Relaxed structures from a DFT study of the gas-phase protolysis PtCl2(CO)2 + CH3OH → Pt(CH3O)Cl(CO)2 + HCl

They can include metastable forms and fragments. Learned potentials proposed many of the starting structures.

A free molecule (3 C, 1 Cl, 3 H, 3 O and 1 Pt atoms, singlet), relaxed in ωB97X-D3(BJ):
11
pbc="F F F"
Pt 0.013 0.857 0.158
C 0.063 -2.088 -0.156
H 1.138 -2.171 0.079
H -0.501 -2.275 0.773
H -0.197 -2.872 -0.889
O -0.267 -0.851 -0.751
C 0.283 2.521 1.038
O 0.462 3.487 1.601
C -0.718 1.548 -1.469
O -1.154 1.917 -2.443
Cl 0.877 -0.073 2.06

The reactants' complex (3 C, 2 Cl, 4 H, 3 O and 1 Pt atoms, singlet), relaxed in ωB97X-D3(BJ):
13
pbc="F F F"
Pt 1.012 -1.258 0.036
C 0.141 -2.419 -1.189
O -0.386 -3.13 -1.89
C 1.665 0.013 -1.241
O 2.08 0.759 -1.978
Cl 2.034 0.048 1.625
Cl 0.24 -2.681 1.647
C -1.484 1.37 0.485
H -2.172 1.303 -0.371
H -1.443 0.384 0.983
H -1.889 2.109 1.198
O -0.214 1.764 -0.02
H 0.415 1.736 0.715

An intermediate (3 C, 2 Cl, 4 H, 3 O and 1 Pt atoms, singlet), relaxed in ωB97X-D3(BJ):
13
pbc="F F F"
Pt -0.279 -0.878 0.767
C 0.937 -1.781 -0.576
O 1.007 -2.71 -1.254
C -1.484 -0.121 2.091
O -2.202 0.272 2.867
Cl -1.014 -2.922 1.39
Cl 2.635 -0.539 -0.744
C -0.223 1.608 -0.953
H -1.28 1.753 -0.694
H 0.247 2.581 -1.154
H -0.14 0.958 -1.837
O 0.43 1.007 0.183
H 1.366 0.771 -0.088
